Relaxed structures: SrPdSb

Films of SrPdSb with (11-20) faces were cut to different thicknesses. Each has the bulk's composition, and bare surfaces. Indices refer to the conventional cell of the ordered crystal (P-6m2). The in-plane lattice was held at the bulk's, and all atoms relaxed.

SrPdSb (P-6m2), relaxed in PBEsol:
{"group": "P-6m2", "cell": {"a": 4.531, "c": 4.416}, "sites": [["Pd", "1d", "1/3", "2/3", 0.5], ["Sb", "1f", "2/3", "1/3", 0.5], ["Sr", "1a", 0, 0, 0]]}

The (11-20) surface of SrPdSb (P-6m2), 4.5 Å film, relaxed in r2SCAN:
6
Lattice="4.5059 0 0 0 7.9052 0 0 0 15.2653" pbc="T T F"
Sb 2.253 6.8 6.059
Sr 0 3.777 6.688
Pd 2.253 1.28 7.15
Pd 2.253 5.233 8.115
Sr 0 7.73 8.577
Sb 2.253 2.847 9.206

The (11-20) surface of SrPdSb (P-6m2), 4.5 Å film, relaxed in PBEsol:
6
Lattice="4.4161 0 0 0 7.8473 0 0 0 15.2653" pbc="T T F"
Sb 2.208 6.795 6.035
Sr 0 3.696 6.695
Pd 2.208 1.28 7.199
Pd 2.208 5.204 8.067
Sr 0 7.619 8.57
Sb 2.208 2.871 9.23

The (11-20) surface of SrPdSb (P-6m2), 6.8 Å film, relaxed in r2SCAN:
9
Lattice="4.5059 0 0 0 7.9052 0 0 0 17.5307" pbc="T T F"
Sb 2.253 6.524 6.35
Sr 0 3.924 6.536
Pd 2.253 1.201 6.784
Sr 0 0.022 8.765
Sb 2.253 2.83 8.765
Pd 2.253 5.471 8.765
Pd 2.253 1.201 10.747
Sr 0 3.924 10.995
Sb 2.253 6.524 11.18

The (11-20) surface of SrPdSb (P-6m2), 6.8 Å film, relaxed in PBEsol:
9
Lattice="4.4161 0 0 0 7.8473 0 0 0 17.5307" pbc="T T F"
Sb 2.208 6.482 6.361
Sr 0 3.873 6.536
Pd 2.208 1.199 6.792
Sr 0 0.026 8.765
Sb 2.208 2.82 8.765
Pd 2.208 5.436 8.765
Pd 2.208 1.199 10.739
Sr 0 3.873 10.995
Sb 2.208 6.482 11.17

The (11-20) surface of SrPdSb (P-6m2), 9.1 Å film, relaxed in r2SCAN:
12
Lattice="4.5059 0 0 0 7.9052 0 0 0 19.796" pbc="T T F"
Sb 2.253 6.554 6.26
Sr 0 3.925 6.665
Pd 2.253 1.21 6.798
Sr 0 0.015 8.634
Pd 2.253 5.354 8.606
Sb 2.253 2.704 8.892
Sb 2.253 6.656 10.904
Pd 2.253 1.402 11.19
Sr 0 3.968 11.162
Pd 2.253 5.163 12.998
Sr 0 7.878 13.131
Sb 2.253 2.601 13.536

The (11-20) surface of SrPdSb (P-6m2), 9.1 Å film, relaxed in PBEsol:
12
Lattice="4.4161 0 0 0 7.8473 0 0 0 19.796" pbc="T T F"
Sb 2.208 6.509 6.271
Sr 0 3.875 6.675
Pd 2.208 1.2 6.819
Sr 0 0.02 8.649
Pd 2.208 5.323 8.613
Sb 2.208 2.691 8.9
Sb 2.208 6.615 10.896
Sr 0 3.943 11.147
Pd 2.208 1.4 11.183
Pd 2.208 5.124 12.977
Sr 0 7.798 13.121
Sb 2.208 2.585 13.525

The (11-20) surface of SrPdSb (P-6m2), 11.3 Å film, relaxed in r2SCAN:
15
Lattice="4.5059 0 0 0 7.9052 0 0 0 22.0613" pbc="T T F"
Sb 2.253 6.572 6.302
Sr 0 3.931 6.639
Pd 2.253 1.228 6.743
Pd 2.253 5.354 8.63
Sr 0 0.01 8.702
Sb 2.253 2.699 8.837
Pd 2.253 1.279 11.031
Sr 0 3.973 11.031
Sb 2.253 6.546 11.031
Sb 2.253 2.699 13.225
Sr 0 0.01 13.36
Pd 2.253 5.354 13.431
Pd 2.253 1.228 15.319
Sr 0 3.931 15.422
Sb 2.253 6.572 15.759

The (11-20) surface of SrPdSb (P-6m2), 11.3 Å film, relaxed in PBEsol:
15
Lattice="4.4161 0 0 0 7.8473 0 0 0 22.0613" pbc="T T F"
Sb 2.208 6.526 6.318
Sr 0 3.884 6.656
Pd 2.208 1.224 6.772
Pd 2.208 5.319 8.639
Sr 0 0.007 8.718
Sb 2.208 2.683 8.86
Pd 2.208 1.264 11.031
Sr 0 3.958 11.031
Sb 2.208 6.498 11.031
Sb 2.208 2.683 13.201
Sr 0 0.007 13.343
Pd 2.208 5.319 13.422
Pd 2.208 1.224 15.29
Sr 0 3.884 15.405
Sb 2.208 6.526 15.743
